Relaxed surfaces of TiCu5Al9S20 (R-3m)

Miller indices refer to the conventional cell with roughly a = 7.0 Å, c = 85.8 Å. A slab's termination, or an adsorbate's site, needn't be the most stable one. Unless it was free, the lattice is the bulk crystal's, which may come from another functional.

A (10-11) slab (36 Al, 20 Cu, 80 S and 4 Ti atoms), relaxed in r2SCAN with the first 55 atoms held:
140
Lattice="7.0133 0 0 -3.5066 28.6888 0 0 0 27.4415" pbc="T T F"
Cu 0 12.415 11.449
S 3.507 10.235 11.485
S -1.669 24.658 11.549
S 1.669 24.658 11.549
S 0 10.131 11.611
Ti 0 5.995 11.903
Al -1.763 20.314 11.911
Al 1.763 20.314 11.911
S 0 1.87 12.195
S 3.507 1.759 12.319
S -1.854 16.02 12.267
S 1.854 16.02 12.267
Cu 3.507 28.281 12.356
Al 0 26.138 12.521
S 0 21.781 12.717
Cu 3.507 23.949 12.663
S 1.668 7.54 12.759
S 5.345 7.54 12.759
S 3.507 21.697 12.822
Al 1.765 3.195 13.123
Al 5.248 3.195 13.123
Al 3.507 17.544 13.116
S 3.507 13.405 13.409
S 0 13.324 13.531
S -1.653 27.585 13.478
S 1.653 27.585 13.478
Cu 3.507 11.148 13.568
Al 0 9.019 13.73
S 0 4.664 13.929
Cu 3.507 6.831 13.874
S 3.507 4.578 14.033
S -1.855 19.084 13.963
S 1.855 19.084 13.963
Al 3.507 0.429 14.327
Al -1.753 14.773 14.327
Al 1.753 14.773 14.327
S 0 24.968 14.62
S 1.652 10.462 14.69
S 5.362 10.462 14.69
S 3.507 24.882 14.724
Cu 0 22.715 14.78
Al 3.507 20.528 14.923
S 3.507 16.222 15.122
Cu 0 18.398 15.085
S 1.854 1.961 15.175
S 5.159 1.961 15.175
S 0 16.141 15.245
Al 0 12.002 15.537
Al -1.742 26.351 15.53
Al 1.742 26.351 15.53
S 0 7.849 15.831
S 3.507 7.765 15.936
S -1.839 22.006 15.894
S 1.839 22.006 15.894
Cu 0 5.597 15.991
S -0.016 13.543 7.172
S 3.371 12.844 7.365
Cu -0.028 11.449 7.869
S 1.357 17.976 7.941
S -1.527 20.52 8.129
Al 3.479 9.001 8.221
Al 5.086 13.975 8.278
S 3.465 24.836 8.285
Al 1.833 14.329 8.387
S 5.257 10.164 8.542
S 1.685 10.146 8.573
S -0.027 24.414 8.56
S 1.69 1.748 8.949
S 5.32 1.752 8.949
S 0.395 16.325 8.858
S 3.708 15.688 8.978
Al 0.341 19.706 9.028
Al -0.003 0.43 9.137
Cu 3.177 17.836 9.248
Cu 3.317 22.818 9.168
Al 3.435 11.665 9.522
Al -1.764 25.705 9.537
Al 1.714 25.73 9.525
S 3.499 7.402 9.695
S 1.615 21.488 9.725
S -1.862 21.691 9.83
S -0.009 7.344 9.862
S -0.014 27.246 10.144
Cu 3.502 0.911 10.194
Al -0.002 2.941 10.172
Cu 3.505 5.281 10.285
S 3.498 27.266 10.26
S 5.152 13.074 10.365
S 1.83 13.181 10.371
Ti 0.067 23.176 10.613
Al 1.682 8.771 10.747
Al 5.322 8.781 10.738
S 1.631 4.441 10.984
S 5.382 4.444 10.982
Cu -0.002 16.637 11.093
S -0.034 18.943 11.087
S 3.504 18.908 11.103
Al 3.528 14.581 11.321
Al 3.489 3.427 16.12
S 0.001 27.764 16.339
Cu 0.004 1.356 16.361
S -1.624 13.509 16.438
S 1.62 13.507 16.438
S 3.539 27.731 16.351
Al 1.719 9.261 16.829
Al 5.292 9.285 16.814
Ti 3.437 23.491 16.832
S 5.157 4.863 17.039
S 1.9 4.979 17.025
Cu 3.506 12.566 17.037
Cu 3.508 17.058 17.249
S 0.007 19.408 17.188
Al -0.001 15.012 17.266
S 3.52 19.422 17.298
S 0.005 10.699 17.566
S -1.653 24.984 17.615
S 1.89 25.187 17.715
S 3.5 10.524 17.754
Al 1.79 20.938 17.921
Al -1.742 20.963 17.909
Ti 3.587 6.635 18.083
Cu 3.838 0.192 18.17
Al 0 17.537 18.282
Cu 0.186 23.86 18.275
S 3.314 2.348 18.422
Al 3.155 26.98 18.412
S -1.694 16.225 18.482
S 1.691 16.222 18.484
S 6.628 1.686 18.599
S 1.792 7.913 18.872
S 5.298 7.992 18.87
S 3.532 22.255 18.881
Al 5.209 3.71 19.002
Al 1.954 4.091 19.1
S 0.04 21.841 19.155
Cu -0.003 6.665 19.289
S -1.994 26.158 19.313
S 5.644 0.034 19.493
S 3.674 5.146 20.099
S 0.041 4.579 20.166

A (10-14) slab (36 Al, 20 Cu, 80 S and 4 Ti atoms), relaxed in r2SCAN with the first 50 atoms held:
140
Lattice="7.0133 0 0 0 29.741 0 0 0 26.4653" pbc="T T F"
S 1.669 21.501 11.421
S 5.345 21.501 11.421
Cu 0 2.869 11.485
S 1.855 6.59 11.545
S 5.158 6.59 11.545
Cu 3.507 25.213 11.474
Al 1.742 28.896 11.491
Al 5.272 28.896 11.491
S 3.507 0.758 11.981
S 0 15.834 12.024
S 0 0.695 12.1
Al 3.507 8.269 12.061
Al 0 23.149 12.072
S 3.507 15.757 12.168
S 1.854 9.934 12.581
S 5.159 9.934 12.581
Cu 0 13.63 12.648
Al 1.763 17.323 12.661
Al 5.25 17.323 12.661
Cu 3.507 21.034 12.656
S 1.653 24.761 12.714
S 5.361 24.761 12.714
S 3.507 4.264 13.194
Al 3.507 11.563 13.233
S 0 18.923 13.151
Al 0 26.433 13.233
S 0 4.203 13.314
S 3.507 18.862 13.271
Cu 3.507 2.091 13.809
Al 1.763 5.803 13.805
Al 5.25 5.803 13.805
Cu 0 9.495 13.818
S 1.653 28.106 13.751
S 5.361 28.106 13.751
S 1.854 13.191 13.884
S 5.159 13.191 13.884
S 3.507 7.369 14.298
S 0 7.292 14.441
Al 3.507 14.857 14.405
S 0 22.43 14.365
Al 0 29.718 14.393
S 3.507 22.368 14.485
S 1.855 16.536 14.92
S 5.158 16.536 14.92
S 1.669 1.625 15.044
S 5.345 1.625 15.044
Cu 0 20.257 14.98
Al 1.742 23.97 14.975
Al 5.272 23.97 14.975
Cu 3.507 27.654 14.991
S 0.002 2.74 7.103
S 3.509 2.559 7.428
S 1.824 26.656 7.717
S 5.199 26.653 7.72
S 1.067 11.495 7.957
S 5.945 11.496 7.957
Al 1.615 3.994 8.191
Al 5.4 3.993 8.191
S 3.508 20.952 8.234
Al 3.51 25.389 8.155
Cu 0.002 0.88 8.293
S 3.507 5.454 8.404
S 0 5.656 8.403
S 0.001 20.666 8.531
Cu 3.505 7.534 8.654
Al 3.509 28.071 8.685
Al 0.001 13.384 8.912
S 1.632 14.987 8.887
S 5.385 14.989 8.886
Cu 0.002 26.051 9.082
Al 1.745 22.105 9.239
Al 5.271 22.105 9.239
S 1.839 29.705 9.157
S 5.182 29.703 9.158
Cu 3.507 19.082 9.452
S 0.002 23.747 9.518
Ti 3.509 1.675 9.557
S 3.51 23.785 9.609
S 3.507 9.321 9.74
Al 0.003 16.325 9.814
S 0 9.14 9.912
Cu 0 6.995 10.211
Cu 3.509 14.522 10.181
Al 1.682 10.744 10.29
Al 5.332 10.744 10.288
S 1.672 18.112 10.303
S 5.341 18.113 10.305
S 1.867 3.283 10.358
S 5.149 3.283 10.357
S 3.507 12.279 10.793
Ti 7.012 19.77 10.765
Al 3.507 4.973 10.9
S 0 12.303 10.92
S 3.508 27.396 10.889
S 0.006 27.327 10.976
S 3.504 10.779 15.541
S 0.004 25.53 15.484
S 3.542 25.475 15.504
Ti 0.048 3.412 15.648
S 7.01 10.823 15.623
Al 3.519 18.163 15.555
Al 1.782 12.304 16.14
Al 5.228 12.304 16.139
S 1.714 5.01 16.159
S 5.349 4.991 16.182
Cu 0.002 16.289 16.239
S 1.836 19.824 16.157
S 5.153 19.885 16.167
Cu 3.487 8.565 16.323
Al 6.987 6.82 16.654
S 3.506 13.841 16.651
S 0.002 13.963 16.771
Ti 3.42 21.421 16.944
S 6.854 29.153 16.897
Cu 3.519 3.923 16.975
Cu 0.387 26.984 17.054
S 3.16 28.554 17.115
Al 1.72 0.868 17.193
Al 5.428 1.215 17.257
S 5.343 23.075 17.291
S 1.892 23.314 17.351
S 1.591 8.127 17.608
S 5.383 8.144 17.603
Al 7.002 9.815 17.692
Al 3.168 25.199 17.683
Cu 3.506 15.605 17.778
S 0.139 2.494 17.959
S 3.512 17.676 18.086
Cu 0.191 22.143 18.139
S 3.522 1.993 18.167
S 6.996 17.401 18.211
Al 1.592 19.067 18.326
Al 5.426 19.114 18.318
S 2.197 27.147 18.381
S 1.739 11.397 18.513
S 5.269 11.404 18.516
Al 0 12.645 18.505
S 5.034 24.572 18.719
S 3.525 20.586 19.062
S 0.031 20.373 19.412

A (10-17) slab (36 Al, 20 Cu, 80 S and 4 Ti atoms), relaxed in r2SCAN with the first 59 atoms held:
140
Lattice="7.0133 0 0 -3.5066 31.9342 0 0 0 27.4144" pbc="T T F"
Cu 3.507 18.435 11.447
Al 0 27.289 11.565
Cu 0 4.239 11.699
S 0 13.206 11.777
S 3.507 13.157 11.932
S -1.669 29.028 11.903
S 1.669 29.028 11.903
Al 1.763 14.787 12.13
Al 5.25 14.787 12.13
Ti 0 30.774 12.113
S 1.839 0.594 12.319
S 5.175 0.594 12.319
S 0 16.45 12.319
S 3.507 16.412 12.448
Cu 3.507 25.37 12.531
Al 3.507 2.33 12.657
Cu 0 11.154 12.793
S 0 20.12 12.871
S 1.855 4.031 12.997
S 5.158 4.031 12.997
S 3.507 20.081 13
Al 3.507 5.776 13.197
Al -1.742 21.745 13.188
Al 1.742 21.745 13.188
S 1.854 7.508 13.404
S 5.159 7.508 13.404
S 0 23.379 13.387
S 3.507 23.323 13.544
Cu 0 0.361 13.619
Al 3.507 9.229 13.746
Cu 0 18.096 13.874
S 0 27.068 13.949
S 1.854 10.949 14.089
S 5.159 10.949 14.089
S 3.507 27.012 14.106
Al 3.507 12.681 14.296
Al -1.765 28.646 14.304
Al 1.765 28.646 14.304
S 1.855 14.427 14.496
S 5.158 14.427 14.496
S 0 30.311 14.493
S 3.507 30.271 14.622
Cu 0 7.303 14.7
Al 3.507 16.127 14.836
S 3.507 2.046 15.044
Cu 0 25.022 14.962
S 0 2.007 15.173
S -1.839 17.863 15.173
S 1.839 17.863 15.173
Al 1.763 3.671 15.363
Al 5.25 3.671 15.363
Ti 3.507 19.617 15.379
S 3.507 5.3 15.561
S -1.838 21.363 15.59
S 1.838 21.363 15.59
S 0 5.251 15.716
Cu 0 14.218 15.794
Al 3.507 23.102 15.928
Cu 3.507 0.023 16.046
S 3.507 17.608 7.264
S 0.001 17.489 7.534
S 5.342 5.048 7.731
S 1.707 5.081 7.752
S 3.508 20.748 7.796
S 1.256 8.536 7.893
Al -1.847 19.092 8.024
Al 1.849 19.092 8.024
S 0.001 20.608 8.039
Al -0.07 6.703 8.352
Al 0.033 3.955 8.49
S 5.285 8.399 8.59
Cu 3.506 15.956 8.722
S 1.59 11.819 8.828
S 5.383 11.853 8.788
Cu 3.116 8.658 8.979
Al -0.08 10.157 8.975
Cu 3.511 4.675 9.16
S 3.506 31.405 9.309
Al -0.004 13.306 9.51
S -1.659 15.157 9.685
S 1.659 15.154 9.684
Cu 3.507 21.822 9.701
S 0 31.18 9.669
Ti 0.002 16.92 9.763
Al 1.777 0.789 10.056
Al 5.237 0.789 10.054
S 0.003 2.513 10.109
S 3.51 2.481 10.054
Cu 3.491 11.668 10.127
S -1.634 18.676 10.279
S 1.635 18.677 10.279
Al 0 20.469 10.427
S 0.03 6.316 10.653
S 3.501 6.297 10.782
S -1.609 22.214 10.783
S 1.609 22.214 10.783
Cu 3.507 29.805 10.864
Al 5.282 7.913 11.007
S -1.629 25.708 11.034
S 1.631 25.708 11.035
Al 1.718 7.876 11.168
S 0.033 9.527 11.202
S 3.482 9.551 11.189
Al 0.001 24.097 11.222
S 3.535 8.925 16.178
Al 1.619 10.643 16.322
Al 5.351 10.592 16.322
Al 3.501 26.284 16.265
S 0.018 8.974 16.481
S -1.879 24.681 16.46
S 1.872 24.675 16.457
Cu 0 20.47 16.591
S -1.893 28.169 16.705
S 1.905 28.158 16.701
S 3.489 11.997 16.753
S -0.031 12.162 16.92
Cu 4.003 6.928 17.026
Al 3.518 29.896 17.066
S -1.86 31.711 17.246
S 1.842 31.658 17.247
S 3.508 15.877 17.288
Al -1.703 17.396 17.39
Al 1.705 17.396 17.39
S 0.002 15.772 17.488
S 3.508 19.032 17.741
Ti -0.065 1.419 17.756
S 1.818 3.162 17.811
S 5.363 3.259 17.77
Cu 0.012 28.514 17.784
Al -0.5 5.276 17.966
S 0.001 18.86 18.126
Cu 3.643 2.306 18.797
S 5.08 6.656 18.85
S 1.439 4.816 19.003
S 3.507 29.734 19.467
Al -1.661 31.243 19.501
Al 1.651 31.206 19.509
S -0.026 29.562 19.695
S 0.014 0.946 19.978
S 3.528 0.739 20.322

A (01-12) slab (36 Al, 20 Cu, 80 S and 4 Ti atoms), relaxed in r2SCAN with the first 50 atoms held:
140
Lattice="7.0133 0 0 0 28.9023 0 0 0 26.7275" pbc="T T F"
Cu 3.507 5.505 11.256
S 1.854 0.469 11.507
S 5.159 0.469 11.507
Al 0 7.673 11.574
S 1.854 14.826 11.612
S 5.159 14.826 11.612
Ti 0 22.1 11.56
Cu 3.507 9.789 11.862
S 3.507 26.33 12.041
S 0 26.195 12.139
S 3.507 12.03 12.179
Al 1.763 19.1 12.163
Al 5.25 19.1 12.163
S 0 11.924 12.282
Cu 0 28.456 12.459
Al 3.507 1.684 12.747
S 1.669 23.422 12.72
S 5.345 23.422 12.72
S 1.652 8.884 12.816
S 5.362 8.884 12.816
Al 3.507 16.139 12.761
Cu 0 3.854 13.067
S 3.507 20.26 13.344
S 0 20.365 13.259
S 0 6.089 13.384
Al 1.753 13.175 13.364
Al 5.26 13.175 13.364
S 3.507 5.985 13.468
Cu 3.507 22.496 13.66
S 1.855 17.466 13.912
S 5.158 17.466 13.912
S 1.838 2.927 14.008
S 5.175 2.927 14.008
Al 0 10.211 13.967
Al 0 24.666 13.981
Cu 3.507 26.796 14.269
S 3.507 14.425 14.445
S 0 14.32 14.548
S 3.507 0.154 14.589
Al 1.744 7.25 14.565
Al 5.27 7.25 14.565
S 0 0.02 14.687
Cu 0 16.56 14.865
S 1.652 11.523 15.116
S 5.361 11.523 15.116
Ti 3.507 4.249 15.168
Al 3.507 18.676 15.153
S 1.653 25.88 15.22
S 5.361 25.88 15.22
Cu 0 20.845 15.471
S 3.515 7.691 7.247
S 7.005 6.804 7.408
S 0.753 17.375 7.547
S 1.137 3.129 7.871
S 5.247 19.713 7.992
S 6.925 1.39 8.109
S 4.924 3.976 8.094
S 3.765 15.77 8.291
S 0.307 15.528 8.402
Al 1.742 7.831 8.646
Al 3.345 25.753 8.614
S 3.466 0.81 8.655
Al 5.278 7.937 8.667
Cu 1.342 28.738 8.698
S 1.885 12.473 8.816
S 5.465 12.463 8.808
Ti 6.708 4.973 8.902
Cu 4.164 17.966 8.899
S 1.385 26.544 8.922
Al 0.063 18.925 9.047
Cu 5.867 21.654 8.955
S 5.145 26.776 9.141
Al 2.161 14.6 9.383
Al 5.306 14.598 9.355
S 0.064 9.227 9.592
Al 5.216 2.229 9.707
S 3.596 9.424 9.676
S 6.758 23.631 9.663
S 3.342 23.888 9.746
Cu 3.21 21.704 9.827
Al 1.844 2.21 9.89
Al 3.661 11.668 9.874
Cu 0.15 11.499 10.037
S 1.38 20.573 10.076
S 1.614 6.302 10.323
S 5.361 6.416 10.404
Al 3.613 28.171 10.431
S 6.985 3.351 10.833
Cu 7.007 15.77 10.842
S 4.992 20.974 10.846
S 3.528 3.287 11.013
Al 5.255 25.049 10.958
S 3.486 17.912 11.065
S 6.953 17.953 11.054
Al 1.751 25.132 11.086
Al 5.258 1.217 15.642
S 3.446 8.397 15.674
S 6.992 8.438 15.662
S 0.022 23.063 15.714
Al 1.748 1.301 15.769
S 1.485 5.376 15.881
Cu 3.501 10.58 15.886
S 3.478 22.998 15.895
S 1.854 19.934 16.323
Al 0.106 27.081 16.297
S 5.121 20.047 16.404
S 4.887 5.777 16.651
Cu 3.657 14.851 16.69
Al 5.35 24.14 16.837
Cu 6.717 4.646 16.901
Al 0.154 14.682 16.854
S 6.849 2.462 16.982
Al 1.709 24.12 17.02
S 3.251 2.719 17.065
S 0.089 16.926 17.052
S 3.57 17.123 17.136
Al 5.668 11.75 17.344
Al 1.8 11.752 17.373
S 1.639 28.476 17.587
Al 3.57 7.424 17.681
Cu 2.36 4.696 17.772
Cu 0.658 8.384 17.828
Ti 3.201 21.376 17.826
S 4.891 28.708 17.806
S 1.958 13.887 17.919
S 5.391 13.877 17.912
Cu 4.848 26.514 18.029
Al 6.852 0.597 18.113
Al 1.771 18.412 18.06
Al 5.249 18.518 18.081
S 6.972 25.54 18.072
S 3.814 10.822 18.326
S 0.259 10.58 18.437
S 1.417 22.374 18.633
S 3.418 24.96 18.619
S 1.74 6.636 18.736
S 4.643 23.221 18.856
S 4.26 8.974 19.181
S 3.498 19.546 19.319
S 0.008 18.658 19.48
